Relaxed surfaces of FePd13 (C2/m)

Miller indices refer to the conventional cell with roughly a = 11.0 Å, b = 7.7 Å, c = 5.3 Å, beta = 101.9°. A slab's termination, or an adsorbate's site, needn't be the most stable one. Unless it was free, the lattice is the bulk crystal's, which may come from another functional.

A (110) slab (2 Fe and 26 Pd atoms, net moment 15.9 μB), relaxed in r2SCAN:
28
Lattice="5.2981 0 0 1.1101 6.5034 0 0 0 25.2597" pbc="T T F"
Pd 3.203 3.225 7.156
Pd 3.96 0.623 7.405
Pd 2.438 5.826 7.385
Pd 5.282 4.512 8.125
Pd 1.144 1.928 8.161
Pd 4.125 2.3 9.536
Pd 2.266 4.155 9.533
Fe 1.11 6.46 9.505
Pd 3.745 6.435 9.663
Pd 1.17 1.908 10.931
Pd 5.284 4.457 10.913
Pd 4.135 0.728 11.735
Pd 3.115 3.294 11.941
Pd 2.211 5.808 11.91
Pd 5.308 2.711 13.35
Pd 4.404 5.225 13.318
Pd 2.274 1.287 13.524
Pd 5.238 0.108 14.329
Pd 2.235 4.062 14.346
Pd 3.773 2.084 15.597
Pd 5.253 4.364 15.727
Pd 3.393 6.219 15.724
Fe 1.11 2.058 15.754
Pd 5.264 0.087 17.099
Pd 2.236 4.006 17.135
Pd 2.448 1.392 17.855
Pd 5.081 2.692 17.874
Pd 4.316 5.293 18.104

A (31-2) slab (5 Fe and 65 Pd atoms, net moment 40.4 μB), relaxed in r2SCAN with the first 18 atoms held:
70
Lattice="7.7352 0 0 2.6801 12.3732 0 0 0 24.5192" pbc="T T F"
Pd 6.788 10.03 10.586
Pd 4.036 2.18 10.701
Pd 8.343 3.642 11.592
Pd 8.271 8.165 11.707
Pd 4.347 5.981 12.026
Pd 4.457 10.804 12.034
Pd 1.873 1.186 12.092
Pd 5.735 3.569 12.227
Fe 1.775 5.968 12.26
Pd 5.551 8.366 12.292
Pd 6.983 12.154 12.26
Pd 9.413 10.749 12.427
Pd 6.829 1.131 12.485
Pd 6.939 5.954 12.494
Pd 3.014 3.77 12.812
Pd 2.943 8.294 12.927
Pd 7.249 9.755 13.818
Pd 4.498 1.905 13.933
Pd 5.427 8.387 7.362
Pd 2.714 3.731 7.63
Pd 1.464 6.164 7.646
Pd 6.958 1.291 7.75
Pd 5.331 3.541 7.67
Pd 9.46 11.009 7.749
Pd 2.767 8.499 7.765
Pd 4.231 12.189 7.803
Fe 6.625 6.166 7.896
Pd 3.943 1.278 8.048
Pd 4.119 6.038 8.012
Pd 6.66 10.841 7.979
Pd 7.855 3.959 8.289
Pd 7.881 8.397 8.471
Pd 1.613 2.066 9.427
Pd 4.365 9.928 9.383
Pd 8.133 12.262 9.822
Pd 5.631 4.829 9.932
Pd 5.661 7.522 9.86
Pd 9.525 9.788 10.026
Fe 5.554 12.227 9.986
Pd 6.624 2.303 10.065
Pd 2.813 4.573 10.144
Pd 8.136 6.024 10.056
Pd 2.881 7.366 10.235
Pd 2.98 12.232 10.255
Pd 8.405 4.57 14.284
Pd 3.25 12.076 14.264
Pd 8.473 7.362 14.375
Pd 1.761 2.147 14.493
Pd 3.15 5.911 14.463
Pd 4.662 9.632 14.454
Fe 8.412 12.081 14.533
Pd 5.655 7.106 14.588
Pd 5.624 4.413 14.659
Pd 5.833 12.046 14.697
Pd 6.921 2.007 15.136
Pd 9.672 9.87 15.092
Pd 3.405 3.539 16.048
Pd 3.431 7.977 16.23
Pd 4.625 1.094 16.54
Pd 7.166 5.897 16.507
Pd 7.343 10.657 16.472
Fe 4.66 5.769 16.623
Pd 9.735 12.119 16.716
Pd 1.825 0.926 16.77
Pd 0.784 3.436 16.755
Pd 5.955 8.394 16.849
Pd 4.328 10.644 16.77
Pd 2.087 5.771 16.874
Pd 8.572 8.204 16.889
Pd 5.859 3.548 17.157

A (131) slab (5 Fe and 65 Pd atoms, net moment 38.9 μB), relaxed in r2SCAN with the first 26 atoms held:
70
Lattice="7.7352 0 0 -3.0915 12.5606 0 0 0 24.5887" pbc="T T F"
Pd 3.209 10.622 10.87
Pd 1.168 1.67 11.526
Pd 2.771 6.242 11.74
Pd -0.797 8.884 11.847
Pd 3.776 1.14 11.884
Pd 6.496 0.529 11.977
Pd 2.866 3.666 12.049
Pd 0.146 4.277 11.956
Pd 5.55 5.919 11.971
Fe 1.775 8.683 11.967
Pd -1.999 11.447 11.962
Pd 4.347 8.482 12.087
Pd 0.78 11.125 12.193
Pd 5.474 3.136 12.408
Pd 0.341 6.745 13.063
Pd 2.943 10.353 13.718
Pd -0.098 2.365 13.933
Pd 4.07 5.007 14.039
Pd 5.013 0.4 14.149
Pd -2.185 9.824 14.077
Pd 2.681 2.042 14.164
Fe -1.093 4.806 14.159
Pd 2.867 7.57 14.155
Pd 0.536 9.212 14.17
Pd 4.642 12.349 14.242
Pd 1.478 4.605 14.28
Pd 1.795 8.834 7.446
Pd 0.231 3.903 7.542
Pd -1.184 6.395 7.488
Pd 4.435 8.224 7.521
Pd 6.756 1.226 7.619
Pd 3.888 1.43 7.57
Pd 5.339 3.719 7.559
Pd -0.8 9.099 7.619
Pd 0.811 11.324 7.61
Pd -1.842 11.975 7.578
Fe 2.835 3.851 7.682
Pd 1.509 6.277 7.839
Pd 3.455 10.834 8.09
Pd 1.515 1.911 8.722
Pd 3.982 5.713 8.896
Pd 5.175 0.178 9.623
Pd -2.141 10.12 9.627
Pd -1.179 4.985 9.695
Pd 2.995 8.142 9.738
Fe -3.09 12.557 9.738
Pd 4.082 2.933 9.815
Pd 1.664 4.432 9.805
Pd 5.714 7.536 9.832
Pd 0.733 9.793 9.807
Pd -0.502 12.319 9.906
Pd 6.778 2.436 10.021
Pd 0.561 6.977 10.295
Pd 5.708 7.244 14.282
Pd -0.514 11.921 14.27
Pd 5.269 2.826 15.327
Pd 0.114 6.57 15.819
Fe 3.541 0.925 16.23
Pd 1.008 1.502 16.247
Pd 3.799 10.502 16.224
Pd 1.163 11.096 16.218
Pd 2.681 6.015 16.338
Pd 2.887 3.433 16.432
Pd -0.091 3.893 16.354
Pd 5.354 5.385 16.372
Pd -0.838 9.02 16.424
Pd 6.204 0.531 16.492
Pd 4.483 7.979 16.458
Pd 1.88 8.555 16.473
Pd -1.515 11.545 16.644

A (011) slab (5 Fe and 65 Pd atoms, net moment 40.1 μB), relaxed in r2SCAN with the first 22 atoms held:
70
Lattice="9.2977 0 0 1.2651 10.6831 0 0 0 23.9152" pbc="T T F"
Pd 2.509 6.967 10.132
Pd 8.581 3.928 10.339
Pd 4.267 4.947 10.327
Pd 7.449 8.222 10.34
Pd 5.543 1.51 11.443
Pd 1.229 2.529 11.431
Pd 3.627 8.918 11.43
Pd 8.566 10.173 11.638
Pd 6.364 4.19 11.854
Pd 5.554 6.925 11.868
Fe 3.019 0.744 11.958
Pd 1.749 5.245 12.047
Pd 8.3 6.085 11.958
Pd 10.237 7.98 12.061
Pd 8.035 1.997 12.277
Pd 3.677 3.252 12.485
Pd 6.074 9.641 12.484
Pd 1.761 10.66 12.472
Pd 9.152 3.949 13.575
Pd 3.036 7.223 13.588
Pd 8.02 8.242 13.576
Pd 4.794 5.203 13.783
Pd 7.545 1.839 7.247
Pd 9.945 8.048 7.347
Pd 5.584 9.366 7.334
Pd 2.507 0.75 7.455
Pd 3.399 3.444 7.551
Fe 9.236 0.002 7.743
Pd 5.401 5.252 7.694
Pd 2.883 6.216 7.68
Pd 7.312 7.263 7.737
Pd 8.074 4.542 7.791
Pd 5.049 1.241 7.865
Pd 3.062 8.93 8.114
Pd 0.669 2.494 8.189
Pd 8.059 9.937 8.232
Pd 5.008 7.492 9.243
Pd 6.113 3.158 9.297
Pd 1.788 4.467 9.444
Pd 9.309 6.456 9.415
Pd 10.162 9.166 9.746
Pd 8.087 1.233 9.754
Fe 6.779 5.706 9.772
Pd 1.501 0.352 9.886
Pd 3.465 2.262 9.884
Pd 5.529 10.21 9.869
Pd 4.537 1.135 14.029
Pd 1.774 1.96 14.046
Pd 3.838 9.908 14.031
Fe 9.822 6.464 14.143
Pd 7.249 0.254 14.161
Pd 6.439 3.004 14.169
Pd 7.292 5.715 14.5
Pd 5.515 7.703 14.471
Pd 1.19 9.012 14.618
Pd 2.295 4.678 14.672
Pd 8.541 2.233 15.683
Pd 6.634 9.676 15.726
Pd 4.242 3.24 15.802
Pd 0.99 0.246 16.05
Pd 8.526 7.629 16.124
Fe 6.1 1.485 16.172
Pd 9.288 4.908 16.178
Pd 4.42 5.955 16.235
Pd 1.902 6.918 16.221
Pd 3.904 8.726 16.364
Pd 3.531 0.737 16.46
Pd 1.719 2.804 16.581
Pd 6.655 4.122 16.568
Pd 9.056 10.331 16.668

A (42-1) slab (5 Fe and 65 Pd atoms, net moment 40 μB), relaxed in r2SCAN with the first 25 atoms held:
70
Lattice="7.7352 0 0 1.9636 12.9151 0 0 0 24.3958" pbc="T T F"
Pd 6.644 2.722 10.29
Fe 5.737 7.821 10.339
Pd 1.866 10.634 10.279
Pd 2.866 0.006 10.388
Pd 1.873 5.009 10.398
Pd 3.165 8.03 10.446
Pd 4.036 3.306 10.55
Pd 6.829 5.375 10.55
Pd 0.146 0.407 10.858
Pd 7.171 9.777 11.405
Pd 4.498 6.231 11.952
Pd 5.55 1.263 12.26
Pd 0.607 3.332 12.261
Pd 2.771 1.63 12.412
Pd 1.777 6.633 12.422
Pd 3.442 11.524 12.364
Pd 5.735 3.917 12.521
Pd 4.742 8.92 12.531
Fe 8.606 11.732 12.471
Pd 6.034 11.94 12.579
Pd 6.905 7.217 12.682
Pd 1.962 9.286 12.683
Pd 3.014 4.318 12.991
Pd 0.341 0.772 13.538
Pd 7.366 10.142 14.085
Pd 2.404 1.423 7.634
Pd 8.371 11.745 7.876
Pd 5.589 3.848 8.112
Pd 4.529 8.311 8.133
Pd 1.94 9.246 8.12
Pd 5.722 11.844 8.054
Pd 7.447 1.387 8.158
Pd 8.232 4.188 8.226
Pd 1.941 6.547 8.186
Pd 6.79 6.64 8.186
Fe 2.999 3.801 8.307
Pd 3.145 12.021 8.45
Pd 6.992 9.502 8.648
Pd 4.793 1.368 8.729
Pd 4.315 5.831 9.24
Pd 1.63 2.377 9.936
Pd 4.686 10.271 10.081
Pd 8.305 7.692 10.217
Pd 7.384 12.198 10.238
Pd 8.413 5.174 14.349
Pd 3.512 7.261 14.343
Pd 4.367 2.533 14.491
Pd 5.669 5.64 14.495
Pd 4.64 10.566 14.543
Fe 1.758 2.716 14.624
Pd 7.608 12.875 14.622
Pd 6.949 2.882 14.714
Pd 8.582 7.837 14.667
Pd 2.049 11.147 14.758
Pd 2.855 0.299 14.862
Pd 5.845 8.402 15.476
Pd 3.176 4.739 15.673
Pd 0.556 1.123 16.301
Pd 3.188 9.084 16.288
Pd 6.364 11.264 16.415
Pd 7.115 6.349 16.639
Fe 4.547 6.633 16.588
Pd 0.738 3.929 16.746
Pd 5.58 4.096 16.72
Pd 5.604 1.411 16.779
Pd 3.014 2.275 16.812
Pd 1.988 6.77 16.833
Pd 8.219 9.287 16.758
Pd 3.751 11.69 16.837
Pd 8.808 11.915 17.066

A (100) slab (2 Fe and 26 Pd atoms, net moment 16.4 μB), relaxed in r2SCAN:
28
Lattice="5.2981 0 0 0 7.6404 0 0 0 24.3057" pbc="T T F"
Pd 4.021 0 7.351
Pd 1.346 1.329 7.723
Pd 1.346 6.311 7.723
Pd 1.9 3.82 8.307
Pd 4.226 2.378 8.652
Pd 4.226 5.262 8.652
Fe 0.022 0 9.482
Pd 2.654 0 9.643
Pd 1.122 2.287 10.371
Pd 1.122 5.354 10.371
Pd 3.272 3.82 10.685
Pd 4.129 1.36 11.384
Pd 4.129 6.28 11.384
Pd 1.153 0 11.938
Pd 5.255 3.82 12.367
Pd 2.279 2.46 12.921
Pd 2.279 5.18 12.921
Pd 3.136 0 13.62
Pd 5.286 1.534 13.935
Pd 5.286 6.107 13.935
Pd 3.754 3.82 14.663
Fe 1.088 3.82 14.824
Pd 2.183 1.442 15.654
Pd 2.183 6.198 15.654
Pd 4.508 0 15.999
Pd 5.062 2.491 16.583
Pd 5.062 5.15 16.583
Pd 2.387 3.82 16.955

A (101) slab (5 Fe and 65 Pd atoms, net moment 39.5 μB), relaxed in r2SCAN:
70
Lattice="7.6404 0 0 0 12.9354 0 0 0 23.7926" pbc="T T F"
Pd 2.433 11.125 7.342
Pd 5.208 11.125 7.342
Pd 0 7.16 7.404
Pd 0 1.968 7.498
Pd 2.471 5.73 7.487
Pd 5.17 5.73 7.487
Pd 2.454 0.936 7.637
Pd 5.186 0.936 7.637
Pd 0 4.592 7.649
Fe 0 9.82 7.636
Pd 3.82 3.37 7.659
Pd 2.199 8.487 8.02
Pd 5.441 8.487 8.02
Pd 0 12.34 7.99
Pd 1.547 3.193 9.287
Pd 6.094 3.193 9.287
Pd 3.82 12.212 9.432
Pd 3.82 6.98 9.541
Fe 3.82 1.851 9.669
Pd 1.341 10.641 9.686
Pd 6.299 10.641 9.686
Pd 1.358 5.917 9.843
Pd 6.282 5.917 9.843
Pd 0 8.291 9.816
Pd 3.82 9.641 9.841
Pd 1.483 0.542 10.102
Pd 6.157 0.542 10.102
Pd 3.82 4.478 10.209
Pd 2.299 8.112 11.444
Pd 5.342 8.112 11.444
Pd 0 4.149 11.458
Pd 0 11.93 11.729
Pd 2.479 2.645 11.767
Pd 5.162 2.645 11.767
Pd 3.82 0.309 11.896
Fe 0 6.777 11.896
Pd 2.479 10.909 12.026
Pd 5.162 10.909 12.026
Pd 0 1.623 12.064
Pd 2.299 5.441 12.348
Pd 5.342 5.441 12.348
Pd 0 9.405 12.335
Pd 3.82 9.076 13.584
Pd 1.483 0.076 13.691
Pd 6.157 0.076 13.691
Pd 1.358 7.636 13.95
Pd 6.282 7.636 13.95
Pd 3.82 3.913 13.951
Pd 0 5.262 13.976
Pd 1.341 2.912 14.106
Pd 6.299 2.912 14.106
Fe 3.82 11.703 14.123
Pd 3.82 6.573 14.251
Pd 3.82 1.342 14.36
Pd 1.547 10.361 14.505
Pd 6.094 10.361 14.505
Pd 0 1.214 15.803
Pd 2.199 5.066 15.773
Pd 5.441 5.066 15.773
Pd 0 8.962 16.143
Pd 3.82 10.183 16.133
Fe 0 3.734 16.157
Pd 2.454 12.618 16.155
Pd 5.186 12.618 16.155
Pd 2.471 7.824 16.306
Pd 5.17 7.824 16.306
Pd 0 11.585 16.294
Pd 0 6.394 16.389
Pd 2.433 2.429 16.45
Pd 5.208 2.429 16.45

A (221) slab (5 Fe and 65 Pd atoms, net moment 39.9 μB), relaxed in r2SCAN with the first 23 atoms held:
70
Lattice="6.5975 0 0 2.6413 12.7938 0 0 0 26.1591" pbc="T T F"
Fe 4.424 3.65 11.437
Pd 3.04 8.139 11.447
Pd 8.45 11.954 11.428
Pd 2.369 2.278 12.188
Pd 2.33 5.038 12.269
Pd 7.241 7.01 12.321
Pd 5.77 11.892 12.401
Pd 7.494 9.665 12.499
Pd 4.87 1.363 12.699
Pd 4.887 5.856 12.9
Pd 6.611 3.629 12.998
Pd 5.14 8.51 13.077
Pd 3.453 10.483 13.13
Pd 0.773 0.449 13.211
Pd 3.931 3.567 13.971
Pd 2.744 7.382 13.952
Fe 7.957 11.871 13.961
Pd 5.902 10.5 14.712
Pd 3.222 0.465 14.793
Pd 1.535 2.438 14.845
Pd 6.661 7.319 14.925
Pd 1.788 5.093 15.023
Pd 8.403 9.585 15.223
Pd 7.287 11.16 7.192
Pd 2.735 2.977 7.411
Pd 7.999 8.231 7.4
Pd 4.517 1.09 7.559
Pd 3.216 10.283 7.596
Pd 3.153 5.77 7.751
Pd 7.32 4.682 7.943
Pd 4.813 12.587 7.85
Pd 7.011 2.005 8.126
Pd 5.677 6.709 8.216
Pd 5.637 9.414 8.154
Pd 4.908 3.764 8.751
Fe 3.547 8.144 8.85
Pd 8.893 12.381 8.888
Pd 1.479 6.788 9.668
Pd 6.375 11.577 9.743
Pd 8.059 9.589 9.76
Pd 2.275 3.703 9.892
Pd 4.004 1.45 10.079
Pd 4.017 5.923 10.281
Pd 4.025 10.417 10.356
Pd 1.636 0.296 10.496
Pd 5.73 8.194 10.507
Pd 6.52 2.249 10.681
Pd 6.495 4.969 10.658
Pd 5.785 1.273 15.381
Pd 3.533 11.81 15.55
Pd 6.056 3.92 15.644
Pd 4.335 5.867 15.626
Pd 4.344 8.653 15.778
Pd 3.603 2.904 16.426
Fe 2.266 7.279 16.479
Pd 7.454 11.811 16.538
Pd 6.747 5.945 17.255
Pd 6.715 8.7 17.307
Pd 2.61 0.576 17.44
Pd 5.078 10.726 17.474
Pd 0.887 2.699 17.578
Pd 2.551 4.955 17.838
Pd 2.731 9.563 17.789
Pd 4.397 7.08 18.043
Pd 5.151 1.387 18.09
Pd 2.969 12.261 18.161
Pd 5.091 4.148 18.278
Fe 3.074 2.655 18.778
Pd 1.8 7.311 18.914
Pd 7.318 10.832 18.944

A (22-1) slab (4 Fe and 52 Pd atoms, net moment 31.9 μB), relaxed in r2SCAN with the first 22 atoms held:
56
Lattice="6.5975 0 0 0.3904 11.4947 0 0 0 25.345" pbc="T T F"
Pd 1.296 3.022 10.678
Pd 1.164 5.718 10.795
Pd 5.213 2.138 11.088
Pd 0.311 8.872 11.142
Pd 5.26 6.604 11.354
Pd 3.612 4.336 11.566
Pd 5.307 11.07 11.62
Pd 2.759 7.49 11.913
Pd 2.627 10.186 12.031
Pd 0.716 0.883 12.194
Pd 6.169 4.172 12.586
Fe 4.815 8.805 12.759
Pd 3.07 1.943 12.931
Pd 1.925 5.233 13.324
Pd 0.404 7.425 13.487
Pd 6.87 10.12 13.604
Pd 4.322 6.54 13.897
Pd 5.627 1.78 13.951
Pd 4.369 11.007 14.163
Pd 4.026 3.978 14.43
Pd 2.721 8.738 14.375
Pd 1.477 0.398 14.722
Fe 0.495 11.489 7.379
Pd 5.223 4.619 7.536
Pd 4.097 8.035 7.713
Pd 1.984 1.447 7.959
Pd 2.554 10.254 8.289
Pd 6.106 2.246 8.428
Pd 1.266 4.406 8.362
Pd 6.409 9.352 8.35
Pd 4.464 0.092 8.529
Pd 6.177 6.743 8.816
Pd 3.62 3.115 9.1
Pd 3.54 5.843 9.272
Pd 1.926 7.893 9.267
Pd 0.68 11.436 9.833
Fe 5.747 4.406 9.971
Pd 4.3 9.038 10.136
Pd 2.82 0.795 10.467
Pd 1.346 3.116 14.825
Pd 6.426 5.327 15.023
Pd 5.3 8.611 15.347
Fe 3.491 1.723 15.567
Pd 2.373 6.063 15.754
Pd 5.69 0.26 16.243
Pd 1.119 9.733 16.27
Pd 5.653 2.992 16.429
Pd 3.459 10.841 16.709
Pd 4.761 5.922 16.911
Pd 3.123 3.803 17.038
Pd 0.415 7.344 17.001
Pd 3.217 8.181 17.049
Pd 1.372 1.661 17.143
Pd 0.705 4.719 17.47
Pd 5.515 9.533 17.785
Pd 4.025 1.471 17.99

A (021) slab (4 Fe and 52 Pd atoms, net moment 32 μB), relaxed in r2SCAN with the first 21 atoms held:
56
Lattice="7.7352 0 0 1.7752 8.9559 0 0 0 26.4158" pbc="T T F"
Pd 5.013 1.459 11.284
Pd 7.733 0.889 11.524
Pd 7.81 7.781 11.505
Pd 5.208 4.122 11.753
Pd 2.605 0.463 12.001
Pd 2.682 7.356 11.982
Pd 5.403 6.786 12.222
Pd 7.734 5.19 12.61
Pd 2.778 4.934 12.912
Pd 1.202 2.677 13.125
Fe 3.773 2.511 13.291
Pd 6.345 2.345 13.456
Pd 4.769 0.089 13.669
Pd 9.323 8.788 13.972
Pd 3.919 7.192 14.36
Pd 4.941 4.559 14.58
Pd 6.64 6.622 14.599
Pd 2.339 0.9 14.828
Pd 7.549 4.133 15.058
Pd 1.512 6.197 15.077
Pd 2.534 3.564 15.297
Pd 4.4 8.639 7.443
Fe 1.951 8.928 7.458
Pd 2.64 6.53 7.723
Pd 5.556 6.178 7.889
Pd 7.926 4.666 8.168
Pd 2.877 4.034 8.355
Pd 7.945 7.422 8.544
Pd 1.168 2.004 8.62
Pd 3.817 1.614 8.807
Pd 5.487 3.645 9.016
Pd 6.429 1.076 9.057
Pd 2.925 8.392 9.638
Pd 5.682 8.173 9.878
Pd 4.054 5.833 10.073
Fe 6.651 5.73 10.185
Pd 1.455 5.636 10.316
Pd 7.66 3.33 10.623
Pd 2.714 3.086 10.873
Pd 4.823 1.948 15.687
Pd 7.652 1.688 15.926
Pd 7.874 8.383 16.234
Fe 2.681 8.235 16.415
Pd 5.289 8.148 16.524
Pd 3.767 5.836 16.682
Pd 6.755 5.702 17.029
Pd 1.094 3.991 17.509
Pd 2.068 1.42 17.553
Pd 6.325 3.134 17.731
Pd 3.7 3.474 17.794
Pd 1.452 6.611 17.955
Pd 4.677 1.072 18.204
Pd 7.358 0.415 18.389
Pd 3.794 7.869 18.708
Pd 6.78 7.57 18.836
Pd 5.032 5.453 18.959

A (13-1) slab (5 Fe and 65 Pd atoms, net moment 39.6 μB), relaxed in r2SCAN with the first 23 atoms held:
70
Lattice="9.1301 0 0 3.9075 10.2472 0 0 0 25.3061" pbc="T T F"
Pd 6.805 2.702 10.909
Pd 0.321 0.404 10.975
Fe 7.626 7.238 11.335
Pd 1.894 3.824 11.694
Pd 4.54 1.527 11.76
Pd 5.443 5.971 12.13
Pd 12.246 8.29 12.124
Pd 6.894 0.326 12.157
Pd 7.964 4.85 12.259
Pd 5.767 8.743 12.473
Pd 8.793 2.387 12.687
Pd 2.183 1.267 12.816
Pd 9.862 6.912 12.789
Pd 8.418 9.195 12.822
Pd 3.086 5.711 13.187
Pd 5.733 3.414 13.252
Fe 0 0 13.612
Pd 9.951 4.536 14.037
Pd 7.305 6.834 13.972
Pd 4.62 1.053 14.401
Pd 3.176 3.335 14.434
Pd 10.855 8.98 14.407
Pd 4.245 7.86 14.537
Pd 6.588 6.019 7.27
Pd 4.424 7.702 7.373
Pd 1.141 2.337 7.638
Pd 7.645 10.119 7.741
Pd 3.876 2.623 7.887
Pd 8.914 4.781 7.879
Pd 10.176 9.21 7.865
Pd 11.001 6.622 8.119
Pd 6.52 3.275 8.179
Pd 4.308 5.242 8.231
Pd 5.19 10.016 8.496
Pd 8.007 1.032 8.647
Pd 8.183 7.53 8.668
Fe 2.16 4.207 9.007
Pd 5.445 0.992 9.379
Pd 12.213 8.717 9.448
Pd 6.869 5.285 9.836
Pd 5.47 7.593 9.867
Pd 2.483 1.818 9.987
Pd 9.135 3.085 9.958
Pd 9.583 5.818 10.317
Pd 7.262 9.602 10.371
Pd 4.446 3.859 10.519
Pd 3.114 6.178 10.515
Pd 9.825 8.617 10.541
Pd 7.233 1.478 14.652
Pd 7.623 4.237 15.037
Pd 5.118 5.409 14.962
Pd 0.774 1.958 15.112
Pd 6.079 9.891 15.075
Pd 11.181 6.423 15.453
Pd 8.459 8.738 15.487
Fe 5.494 3.023 15.91
Pd 12.508 9.952 16.294
Pd 6.285 7.485 16.435
Pd 8.687 6.218 16.537
Pd 3.353 1.971 16.694
Pd 5.783 0.635 16.828
Pd 10.152 3.925 16.855
Pd 3.625 4.629 17.027
Pd 7.829 2.472 17.103
Pd 10.417 8.353 17.227
Pd 6.359 4.898 17.342
Pd 3.807 7.368 17.257
Pd 7.151 9.76 17.567
Pd 1.064 1.224 17.68
Fe 10.854 6.034 17.867

A (311) slab (5 Fe and 65 Pd atoms, net moment 39.9 μB), relaxed in r2SCAN with the first 25 atoms held:
70
Lattice="9.1301 0 0 -0.5217 9.283 0 0 0 26.2554" pbc="T T F"
Pd 6.094 2.361 10.909
Pd 2.465 5.942 10.967
Pd 1.842 1.286 11.574
Pd 8.082 4.045 11.56
Fe 4.701 7.307 11.567
Pd 3.829 2.969 12.225
Pd 6.937 8.671 12.167
Pd 0.081 6.329 12.448
Pd 4.902 0.533 12.472
Pd 1.472 3.956 12.684
Pd 6.56 5.899 12.824
Pd 2.518 7.843 12.964
Pd 8.741 1.982 13.176
Pd 3.909 5.47 13.2
Pd 0.161 8.83 13.422
Pd 6.184 3.128 13.48
Pd 2.67 1.23 14.074
Fe 8.42 4.492 14.081
Pd 5.038 7.754 14.088
Pd 7.548 0.154 14.739
Pd 1.525 5.856 14.681
Pd 3.799 3.514 14.961
Pd 8.098 7.001 14.986
Pd 5.191 1.141 15.198
Pd 1.149 3.084 15.338
Pd 0.233 4.4 7.32
Pd 5.822 8.48 7.342
Pd 2.243 2.509 7.393
Pd 8.774 1.77 7.741
Pd 6.991 6.074 7.766
Pd 3.888 0.263 7.866
Pd 6.072 1.767 8.071
Pd 5.018 4.242 8.115
Pd 1.665 7.535 8.367
Pd 8.207 8.429 8.388
Pd 2.56 4.955 8.477
Pd 4.343 6.87 8.906
Fe 1.576 0.753 9.004
Pd 7.468 3.767 9.04
Pd 3.713 2.329 9.634
Pd 0.115 5.78 9.603
Pd 1.066 3.267 9.916
Pd 5.581 9.142 9.91
Pd 6.903 6.771 10.275
Pd 8.443 1.249 10.409
Pd 2.945 8.763 10.409
Pd 5.043 4.83 10.693
Pd 0.283 8.251 10.735
Pd 6.235 5.016 15.398
Pd 2.855 8.455 15.712
Pd 7.599 2.602 15.765
Pd 3.908 6.019 15.974
Pd 0.774 0.205 16.059
Pd 5.825 7.878 16.538
Fe 2.98 1.647 16.606
Pd 8.683 4.938 16.624
Pd 5.183 3.156 17.227
Pd 1.514 6.694 17.227
Pd 2.6 4.247 17.394
Pd 7.691 0.684 17.711
Pd 8.242 7.463 17.788
Pd 0.767 2.252 17.928
Pd 5.001 0.508 17.961
Pd 6.184 5.63 18.052
Pd 1.775 9.124 18.26
Pd 7.497 3.301 18.442
Pd 3.851 7.189 18.4
Fe 6.106 8.035 18.938
Pd 3.281 2.265 19.004
Pd 0.559 4.806 19.003

A (110) slab (2 Fe and 26 Pd atoms, net moment 14.1 μB), relaxed in RPBE:
28
Lattice="5.3581 0 0 1.1342 6.6428 0 0 0 25.495" pbc="T T F"
Pd 3.248 3.278 7.128
Pd 4.019 0.62 7.406
Pd 2.472 5.938 7.387
Pd 1.183 1.953 8.201
Pd 5.331 4.598 8.17
Pd 4.166 2.329 9.578
Pd 2.317 4.244 9.574
Fe 1.137 6.587 9.563
Pd 3.806 6.556 9.712
Pd 1.201 1.932 11.008
Pd 5.361 4.539 10.996
Pd 4.174 0.749 11.825
Pd 3.145 3.378 12.048
Pd 2.251 5.944 12.018
Pd 4.481 5.339 13.447
Pd 5.375 2.774 13.477
Pd 2.318 1.326 13.67
Pd 5.291 0.143 14.487
Pd 2.266 4.179 14.499
Pd 3.82 2.161 15.783
Fe 1.131 2.13 15.932
Pd 5.31 4.474 15.921
Pd 3.46 6.389 15.917
Pd 5.31 0.122 17.294
Pd 2.295 4.12 17.325
Pd 2.473 1.455 18.089
Pd 5.154 2.78 18.108
Pd 4.379 5.44 18.367

A (110) slab with H added as an adsorbate (4 Fe, 1 H and 52 Pd atoms, net moment 27.9 μB), relaxed in RPBE with the first 28 atoms held:
57
Lattice="-4.2239 6.6428 0 -6.4922 -6.6428 0 0 0 25.495" pbc="T T F"
Pd -7.468 3.278 5.878
Pd -2.11 3.278 5.878
Pd -9.378 -0.705 6.137
Pd -4.02 -0.705 6.137
Pd -6.697 0.62 6.156
Pd -1.339 0.62 6.156
Pd -6.519 -2.045 6.92
Pd -5.385 4.598 6.92
Pd -5.31 -4.69 6.951
Pd -4.175 1.953 6.951
Pd -7.684 -4.314 8.328
Pd -4.175 -2.399 8.324
Fe -5.355 -0.055 8.313
Pd -6.55 2.329 8.328
Pd -3.041 4.244 8.324
Fe -4.221 6.587 8.313
Pd -8.044 -0.086 8.462
Pd -2.686 -0.086 8.462
Pd -6.49 -2.104 9.746
Pd -5.356 4.539 9.746
Pd -5.291 -4.711 9.758
Pd -4.157 1.932 9.758
Pd -6.542 0.749 10.575
Pd -1.184 0.749 10.575
Pd -3.347 -3.264 10.798
Pd -9.599 -0.699 10.768
Pd -4.241 -0.699 10.768
Pd -2.213 3.378 10.798
Pd -5.168 2.909 12.15
Pd -7.296 -1.344 12.199
Pd -2.071 -1.308 12.258
Pd -6.699 -4.041 12.402
Pd -8.466 1.366 12.357
Pd -2.959 1.316 12.5
Pd -4.554 -2.407 13.115
Pd -5.5 0.327 13.141
Pd -10.647 -0.016 13.283
Pd -2.866 4.037 13.39
Pd -6.951 2.46 14.374
Pd -3.26 -0.447 14.615
Pd -8.166 -0.147 14.581
Fe -5.376 -4.578 14.713
Fe -4.274 2.095 14.651
Pd -5.214 4.569 14.679
Pd -6.792 -2.406 14.752
Pd -1.519 1.692 14.845
Pd -5.675 0.124 15.912
Pd -4.343 -2.471 16.072
Pd -2.954 3.803 16.158
Pd -10.337 -0.082 16.282
Pd -8.105 1.552 16.833
Pd -5.624 2.816 16.794
Pd -3.311 1.197 16.899
Pd -6.607 -3.956 16.974
Pd -2.03 -1.163 16.987
Pd -7.635 -1.204 17.197
H -8.927 0.027 17.448
